Relaxed structures: amorphous Zr55Al25Si20 oxynitride with 28% N

A learned potential made each cell by melting and quenching, and DFT then relaxed it at 0 K.

A cell of the glass, with its volume free (Al10N18O46Si8Zr21), relaxed in r2SCAN+rVV10:
103
Lattice="10.7785 0 0 0 10.7785 0 0 0 10.7785" pbc="T T T"
Zr 0.78 3.757 0.073
O 6.499 5.159 0.242
Zr 7.482 9.076 0.433
Zr 4.354 8.146 0.721
Zr 10.631 0.704 0.859
N 5.764 10.262 0.904
O 8.553 0.128 1.154
N 1.486 2.179 1.401
Si 3.26 2.216 1.411
Al 3.088 5.349 1.358
Si 10.544 8.194 1.42
Zr 6.037 3.633 1.567
N 3.935 3.773 1.567
O 1.322 5.073 1.559
O 6.148 7.728 1.636
O 0.559 9.611 1.584
O 8.504 3.673 1.785
Zr 7.798 6.239 1.883
N 8.962 8.273 1.974
O 3.845 6.611 2.224
N 3.66 9.259 2.368
O 0.696 7.333 2.475
Si 8.174 0.754 2.614
O 3.829 1.286 2.655
O 6.74 1.666 2.771
N 9.656 1.543 2.909
Zr 5.237 10.45 2.945
N 6.423 5.06 3.013
Al 0.326 5.548 3.037
Al 0.819 2.014 3.244
O 9.32 5.791 3.249
Si 9.197 3.215 3.257
Zr 1.82 9.121 3.268
O 1.527 0.381 3.369
N 0.035 3.682 3.642
O 7.665 10.325 3.612
Zr 5.186 7.03 3.657
O 7.288 7.287 3.73
Zr 8.833 8.64 4.095
Al 2.983 0.89 4.394
O 1.267 5.678 4.53
O 5.382 9.062 4.522
N 8.142 3.304 4.628
O 2.054 2.374 4.728
N 10.708 9.207 4.747
O 4.767 0.75 4.793
N 3.4 7.578 4.772
Zr 6.219 2.174 4.935
Zr 7.626 5.502 4.88
O 4.844 3.461 5.201
N 2.614 9.982 5.334
O 5.677 6.148 5.439
Zr 0.989 3.87 5.539
Si 4.048 8.962 5.536
Al 2.255 6.571 5.601
O 8.69 7.231 5.681
Si 1.053 9.334 5.998
O 9.898 4.845 6.199
O 1.144 7.646 6.481
O 2.617 5.198 6.713
O 7.051 1.837 6.761
Zr 8.729 3.133 6.778
O 7.094 4.605 6.762
Zr 4.988 4.714 6.771
O 0.017 2.605 6.898
Zr 9.992 6.697 7.034
N 4.443 9.118 7.167
O 7.362 9.405 7.217
N 1.024 10.081 7.522
O 9.308 0.482 7.609
O 9.783 8.601 8.129
Si 8.658 9.836 8.061
Al 5.922 9.277 8.216
Zr 2.996 10.056 8.228
N 4.921 3.202 8.305
O 4.68 6.044 8.343
Zr 0.32 1.144 8.352
O 2.449 1.378 8.409
O 8.572 6.226 8.427
O 8.251 3.26 8.744
Zr 6.461 2.1 8.795
O 0.426 6.062 8.755
Zr 2.583 6.189 8.801
O 2.135 8.178 8.931
O 5.463 0.183 8.996
Al 0.495 8.885 9.139
Al 3.448 2.627 9.205
Zr 6.641 6.29 9.34
O 2.297 3.992 9.541
O 8.177 10.008 9.589
N 5.978 8.161 9.712
Al 9.703 6.363 9.863
O 0.386 10.469 9.942
N 10.278 2.201 10.232
O 3.574 9.798 10.238
Si 4.738 0.161 10.545
Al 8.681 3.26 10.566
O 10.677 7.782 10.595
N 4.016 1.67 10.725
O 9.726 4.792 10.676
O 3.239 6.402 10.667
O 8.186 7.019 10.69
O 7.033 2.511 10.759

A cell of the glass, with its volume free (Al9N17O44Si7Zr21), relaxed in r2SCAN+rVV10:
98
Lattice="10.6332 0 0 0 10.6332 0 0 0 10.6332" pbc="T T T"
O 6.79 2.589 0.124
Al 5.532 6.753 0.12
Al 1.452 3.372 0.245
N 9.509 10.514 0.286
O 6.233 10.384 0.364
Zr 8.689 3.313 0.451
Al 8.227 6.283 0.648
O 2.943 4.138 0.809
O 1.978 9.173 0.774
O 9.808 7.011 0.948
O 4.268 1.856 1.232
O 0.005 3.687 1.159
Zr 2.814 0.376 1.342
O 6.603 5.947 1.332
O 5.016 7.814 1.606
Zr 0.607 7.939 1.821
Al 5.905 9.28 1.754
Zr 6.268 1.364 1.881
O 8.564 4.84 2.046
O 8.356 1.973 2.053
O 2.084 6.657 2.121
O 1.045 1.056 2.212
Zr 9.512 0.314 2.313
Zr 3.727 3.399 2.513
N 7.464 9.985 2.54
O 4.641 10.297 2.453
O 5.87 3.236 2.635
O 4.521 5.196 2.813
Zr 10.488 4.833 3.007
Zr 6.651 4.961 3.098
Zr 3.739 7.022 3.109
O 10.385 9.213 3.201
O 3.011 1.336 3.455
N 1.655 3.688 3.482
O 0.014 6.736 3.609
Si 1.373 1.949 3.693
N 6.161 1.122 4.133
O 10.4 1.561 4.079
O 5.805 6.689 4.179
O 3.356 8.697 4.242
Si 7.169 10.336 4.177
Al 9.903 8.093 4.539
O 9.377 4.354 4.572
Zr 4.278 10.514 4.648
O 8.283 7.494 4.751
N 6.171 9.213 5.041
N 8.56 10.415 5.141
O 4.262 3.494 5.222
N 3.141 6.228 5.172
Si 6.73 7.61 5.17
N 6.738 4.378 5.252
O 1.763 2.133 5.391
Al 9.556 1.211 5.583
Zr 2.346 4.264 5.624
Zr 5.925 2.337 5.8
Si 8.326 4.116 5.787
O 2.348 10.301 5.824
Zr 5.061 5.539 6.025
O 0.266 8.202 6.011
Zr 2.409 8.043 6.084
N 8.414 2.461 6.314
Si 1.665 0.957 6.497
N 4.999 0.676 6.552
O 0.739 4.42 6.727
N 6.446 6.988 6.754
O 0.096 0.781 6.863
Zr 7.5 9.743 6.876
O 8.598 4.988 7.142
O 3.721 4.869 7.401
O 3.727 8.762 7.45
O 2.34 1.638 7.772
Al 10.623 8.057 7.821
O 8.745 8.496 7.844
O 1.716 7.334 7.949
Si 8.208 2.14 8.031
Al 4.66 10.192 7.97
O 6.656 2.776 8.083
N 8.367 0.461 8.318
Zr 7.847 6.64 8.336
Zr 10.34 4.633 8.376
O 6.208 9.53 8.419
O 9.955 6.601 8.582
O 0.63 9.447 8.781
N 9.464 2.731 9.101
Zr 10.496 0.638 9.304
Si 3.027 1.497 9.252
O 4.078 2.762 9.278
Zr 3.399 5.133 9.409
Zr 2.671 8.585 9.363
Al 5.748 3.256 9.529
O 1.391 4.459 9.473
N 3.631 10.561 9.488
O 5.486 5.001 9.729
Zr 7.705 9.666 9.922
O 8.446 5.067 9.959
N 3.82 7.016 9.967
N 7.24 7.57 10.146
N 1.7 1.621 10.343

A cell of the glass, with its volume free (Al10N18O46Si8Zr21), relaxed in r2SCAN+rVV10:
103
Lattice="10.7811 0 0 0 10.7811 0 0 0 10.7811" pbc="T T T"
O 6.363 10.181 0.125
O 8.232 4.026 0.21
N 3.076 10.688 0.247
Zr 9.444 2.301 0.339
O 5.598 7.504 0.33
O 5.237 4.517 0.385
O 1.65 7.935 0.445
Si 1.612 9.717 0.608
Si 9.304 5.165 0.789
N 10.718 4.16 0.957
Zr 4.283 6.115 0.976
O 5.081 2.034 1.176
Al 3.473 1.302 1.446
O 2.327 2.614 1.351
O 8.023 8.303 1.449
Zr 7.759 10.472 1.523
O 10.644 1.66 2.011
O 8.126 1.922 1.974
N 2.449 5.371 2.032
N 8.693 5.66 2.294
O 3.598 7.988 2.331
O 1.496 9.672 2.262
Zr 0.874 3.278 2.569
Zr 1.552 7.304 2.59
Si 8.788 7.34 2.577
O 5.147 5.772 2.863
O 9.232 10.367 2.925
N 10.351 7.825 2.987
O 6.424 0.29 3.05
O 3.449 0.786 3.108
Zr 6.389 2.35 3.173
Al 9.49 1.346 3.386
O 4.481 3.257 3.623
Zr 3.548 9.621 3.595
Zr 3.397 5.004 3.81
O 10.08 3.535 3.89
Al 8.697 4.702 3.862
O 7.838 7.424 3.963
Zr 5.785 7.107 4.249
O 5.424 9.031 4.168
Zr 10.709 9.481 4.185
O 1.972 3.41 4.414
O 7.184 3.941 4.353
O 1.503 6.078 4.408
O 1.99 8.633 4.423
O 0.005 0.719 4.642
N 8.195 1.601 4.675
Zr 3.611 1.953 4.996
O 3.933 6.561 5.056
Zr 6.995 10.638 5.123
O 5.693 1.763 5.186
O 9.496 5.583 5.196
O 8.801 9.585 5.477
O 3.503 10.754 5.528
Zr 0.421 4.406 5.562
Zr 8.949 7.447 5.946
O 0.15 8.073 5.92
Al 7.187 2.669 5.952
Zr 2.104 7.284 6.087
N 6.568 7.104 6.305
Zr 9.592 1.016 6.414
O 5.853 9.781 6.633
O 3.462 2.86 6.723
N 10.64 2.902 6.796
O 1.905 5.34 6.788
O 3.88 8.398 6.919
N 7.55 1.104 7.048
Si 5.588 8.248 7.14
O 7.223 3.988 7.168
Al 3.921 10.271 7.194
Al 6.549 5.597 7.42
O 4.821 5.409 7.581
O 9.159 6.575 7.651
Zr 3.353 4.37 8.003
O 2.428 0.285 8.077
N 10.11 10.777 8.061
Si 10.613 3.167 8.456
O 0.964 7.305 8.605
N 4.869 0.051 8.749
O 5.988 8.205 8.713
Al 0.881 0.49 8.876
O 0.313 4.69 8.907
Al 10.299 6.328 8.932
Zr 6.899 0.705 8.971
O 9.086 2.96 8.989
O 7.083 5.633 9.116
Al 7.573 3.9 9.181
O 8.615 8.879 9.335
Al 3.443 1.026 9.365
O 3.255 8.275 9.375
N 0.767 2.239 9.545
N 6.406 2.546 9.603
Si 9.649 10.109 9.581
N 3.616 2.851 9.716
Si 2.119 7.225 9.74
N 2.772 5.664 9.961
Zr 7.539 7.416 10.168
Zr 4.738 9.281 10.211
N 0.43 10.11 10.296
N 8.697 0.463 10.487
N 9.404 6.454 10.51
Si 5.123 3.01 10.586
Zr 1.749 3.923 10.575

A cell of the glass, with its volume free (Al9N17O44Si7Zr21), relaxed in r2SCAN+rVV10:
98
Lattice="10.6341 0 0 0 10.6341 0 0 0 10.6341" pbc="T T T"
Si 0.427 8.01 0.007
N 4.727 0.291 0.212
O 5.433 2.97 0.619
O 7.394 0.849 0.674
Zr 6.194 7.097 0.801
O 7.319 8.855 0.936
Zr 7.088 4.035 0.982
N 1.668 1.261 1.187
O 8.942 2.898 1.171
Zr 3.85 1.921 1.259
O 2.737 7.877 1.319
Zr 2.993 5.724 1.591
N 0.027 7.94 1.656
O 4.896 8.8 1.699
O 9.58 0.196 1.806
O 0.708 5.282 1.807
O 7.617 5.89 1.838
Zr 0.899 3.096 1.922
O 2.889 3.706 1.88
O 4.892 5.999 1.869
Zr 0.841 9.984 2.026
Zr 6.189 10.347 2.014
Si 8.819 1.617 2.249
Si 0.271 6.613 2.703
Al 3.498 8.634 2.73
O 6.893 3.72 3.006
N 4.705 1.434 3.076
O 10.008 2.275 3.214
N 7.583 1.026 3.27
N 2.427 9.999 3.407
O 1.763 6.732 3.516
O 9.714 6.281 3.744
Al 6.253 2.253 3.753
O 1.639 2.756 3.882
Zr 7.903 5.37 3.891
N 6.595 9.207 3.854
O 4.14 7.728 4.1
O 10.53 9.473 4.107
Zr 8.451 10.035 4.452
Zr 3.115 1.571 4.558
Si 5.724 8.024 4.7
N 6.459 6.474 4.8
Si 1.379 9.822 4.786
Al 2.663 7.127 4.972
Zr 10.583 2.495 5.231
O 1.262 0.708 5.391
O 6.094 2.729 5.409
N 8.682 3.84 5.373
O 9.294 0.923 5.486
O 0.835 4.483 5.728
N 2.119 8.68 5.802
O 3.774 0.307 6.063
O 3.062 5.871 6.097
N 3.071 2.972 6.23
Si 7.399 3.101 6.312
N 5.36 8.382 6.372
O 8.037 9.45 6.414
Si 2.313 4.45 6.485
O 8.496 6.445 6.631
Al 3.814 9.305 6.831
Zr 6.445 6.418 6.891
Zr 9.894 4.974 6.966
O 7.477 1.798 7.321
O 0.208 7.02 7.286
O 7.076 4.366 7.362
Al 1.265 8.449 7.417
N 10.07 2.749 7.453
O 10.524 9.579 7.502
Zr 9.217 0.673 7.562
Al 6.518 9.402 7.591
Zr 3.734 1.634 7.656
Zr 9.103 8.059 7.773
O 4.986 5.462 8.045
O 1.956 4.827 8.064
O 5.124 10.483 8.139
O 7.07 7.783 8.294
N 2.904 8.513 8.313
O 5.096 2.71 8.659
Zr 3.412 6.464 8.71
N 7.703 10.294 8.838
O 2.391 1.054 8.925
Al 6.09 4.197 8.869
O 9.956 5.034 9.011
Zr 9.592 2.998 9.492
N 9.981 0.944 9.616
Zr 6.271 1.181 9.58
O 7.473 3.124 9.669
Al 1.085 5.037 9.654
O 9.614 8.205 9.802
O 1.187 6.823 9.857
O 4.664 7.52 10.001
Al 1.124 0.725 10.073
O 6.47 5.407 10.182
O 2.929 5.245 10.305
O 0.737 3.485 10.45
Zr 3.531 9.209 10.353
Zr 8.746 10.016 10.542
N 1.258 9.533 10.558

A cell of the glass, with its volume free (Al9N17O44Si8Zr20), relaxed in r2SCAN+rVV10:
98
Lattice="10.6532 0 0 0 10.6532 0 0 0 10.6532" pbc="T T T"
Si 6.787 3.342 0.043
Al 4.066 1.603 0.138
Zr 9.948 2.83 0.132
O 3.497 5.6 0.153
O 1.269 7.838 0.5
N 5.822 2.1 0.735
Al 10.122 10.151 0.742
Al 7.032 0.62 0.904
Zr 2.074 4.424 0.935
N 9 1 1.028
O 8.07 3.74 1.011
Zr 5.138 6.601 1.006
N 9.077 8.575 1.119
O 3.491 0.431 1.431
O 0.846 2.733 1.469
Zr 2.758 9.068 1.632
O 1.024 10.445 1.593
Zr 10.357 7.281 2.049
O 3.337 3.141 2.11
O 3.532 7.14 2.146
O 9.608 5.489 2.423
Zr 2.045 1.469 2.56
O 5.785 5.08 2.551
N 6.278 7.653 2.619
O 7.06 10.611 2.604
O 1.605 5.543 2.666
Zr 8.757 1.216 3.086
Zr 5.132 2.918 3.074
Zr 8.133 4.359 3.181
O 1.104 8.243 3.204
O 7.19 2.537 3.333
O 9.73 2.928 3.374
O 3.583 9.075 3.512
Zr 7.544 8.944 3.64
Si 5.87 6.402 3.681
O 4.267 1.339 3.986
Zr 0.59 4.362 3.975
Zr 2.728 6.996 4.042
O 9.255 7.592 4.13
O 9.406 10.259 4.055
N 1.727 0.293 4.31
O 1.768 2.807 4.269
Al 3.523 10.47 4.499
N 7.187 5.871 4.645
N 4.579 6.476 4.792
N 5.261 3.666 4.938
N 9.487 4.858 4.993
Zr 0.459 9.425 5.095
Si 8.743 6.37 5.15
O 1.703 5.546 5.344
O 6.904 9.297 5.538
Al 1.458 1.623 5.636
O 1.927 8.046 5.809
O 4.155 10.62 6.107
Zr 4.624 2.188 6.182
Zr 5.6 5.298 6.193
O 0.151 2.691 6.341
Al 9.449 3.856 6.51
O 8.894 6.728 6.675
O 9.865 9.243 6.71
N 1.183 0.096 6.8
O 2.664 2.165 6.948
O 7.893 3.202 6.854
Zr 1.914 6.457 7.191
Zr 6.609 9.901 7.416
N 5.969 1.266 7.468
O 4.936 3.806 7.493
O 8.318 0.683 7.74
Al 9.361 7.963 7.735
O 6.582 6.063 7.823
Zr 3.019 10.566 7.769
Si 7.4 2.05 7.881
Al 1.087 3.135 7.903
O 10.274 4.553 7.904
O 2.132 4.556 8.03
Zr 10.3 0.33 8.113
N 3.774 6.548 8.133
O 4.797 9.085 8.117
N 0.213 7.064 8.636
O 8.003 8.651 8.591
O 2.332 8.641 8.765
Si 3.927 8.016 8.972
N 0.176 2.083 9.122
Zr 3.971 4.572 9.055
Si 10.21 5.536 9.225
Si 7.013 5.913 9.349
O 3.572 0.644 9.427
O 7.659 2.67 9.411
O 8.626 5.812 9.515
Si 0.895 8.319 9.631
N 10.621 9.694 9.65
O 3.182 3.091 10.204
N 6.014 4.773 10.166
O 6.658 7.23 10.316
Al 7.745 8.666 10.391
O 6.77 10.091 10.362
N 0.294 4.805 10.53
O 4.113 8.224 10.586

A cell of the glass, with its volume free (Al10N18O46Si8Zr21), relaxed in r2SCAN+rVV10:
103
Lattice="10.7691 0 0 0 10.7691 0 0 0 10.7691" pbc="T T T"
O 2.819 1.765 0.222
O 7.4 7.163 0.245
Zr 0.853 2.4 0.349
O 10.021 6.358 0.322
N 10.487 0.572 0.367
O 4.432 6.358 0.491
O 6.577 4.737 0.553
Al 8.34 5.675 0.605
O 1.725 7.181 0.699
Zr 3.639 8.203 0.658
O 7.11 0.173 0.936
O 0.964 4.204 1.211
O 4.226 3.777 1.3
Si 5.125 5.104 1.25
Zr 6.978 8.824 1.31
Zr 0.572 9.453 1.263
O 9.243 2.632 1.574
O 8.955 9.255 1.618
Al 3.732 2.14 1.693
Zr 8.968 0.69 1.785
Zr 0.362 5.955 1.887
N 2.527 9.824 1.865
N 8.829 5.284 2.42
N 4.956 8.695 2.416
N 4.68 0.819 2.483
O 2.022 2.21 2.456
O 0.215 7.926 2.684
O 5.365 5.696 2.811
Si 3.968 10.06 2.804
Al 8.464 3.508 2.875
N 10.567 10.645 3.146
N 7.431 7.682 3.226
N 6.717 3.064 3.315
Al 5.607 7.375 3.511
Al 2.192 3.526 3.644
Zr 9.393 8.719 3.595
O 7.993 0.259 3.732
Si 8.232 6.228 3.719
Zr 1.727 0.53 3.791
Zr 6.177 1.276 3.887
O 3.884 3.849 4.008
N 1.205 5.069 4.009
Al 5.623 4.362 4.102
O 9.537 2.99 4.284
O 3.356 10.198 4.348
O 7.188 5.314 4.646
N 9.534 6.692 4.738
O 2.156 2.311 4.955
Si 2.058 5.872 5.214
O 5.047 7.228 5.169
Zr 9.468 0.578 5.305
O 4.945 1.748 5.396
Zr 10.262 4.388 5.42
O 1.969 7.443 5.389
O 0.724 0.355 5.507
O 9.208 9.348 5.562
Al 3.729 3.145 5.781
O 5.775 9.693 5.884
O 5.227 4.388 6.016
O 8.075 1.759 6.171
Si 5.778 8.146 6.32
N 2.662 4.904 6.417
Zr 9.307 7.551 6.644
Zr 6.987 5.178 6.747
Zr 4.494 0.297 6.817
O 0.48 3.305 6.776
N 7.228 7.378 6.811
Al 1.912 8.344 6.916
N 9.054 5.143 6.964
Zr 1.294 1.357 7.195
N 2.735 9.936 7.188
N 3.279 2.155 7.335
O 10.049 0.595 7.41
O 0.261 8.289 7.568
O 6.274 0.879 7.75
Si 7.566 1.859 7.697
Zr 3.999 5.9 7.791
O 5.002 7.882 7.773
O 7.138 3.412 7.921
Al 1.546 4.219 8.057
O 2.459 7.099 8.136
Si 9.46 5.366 8.637
O 5.998 5.498 8.645
N 0.348 5.392 8.748
O 8.976 6.968 8.745
Si 2.76 10.204 8.891
O 1.361 0.296 9.01
O 3.246 4.496 8.954
N 4.227 0.271 9.108
O 8.249 1.428 9.138
Zr 6.913 7.8 9.052
O 1.264 2.809 9.181
N 7.8 9.572 9.166
Zr 9.748 10.577 9.24
Zr 3.742 2.439 9.332
Zr 0.749 7.252 9.542
Al 6.715 4.026 9.614
Zr 6.285 0.243 9.779
O 8.485 4.642 9.794
O 5.694 2.549 9.896
O 2.548 8.933 9.873
O 10.566 8.912 10.181
O 5.521 8.961 10.486
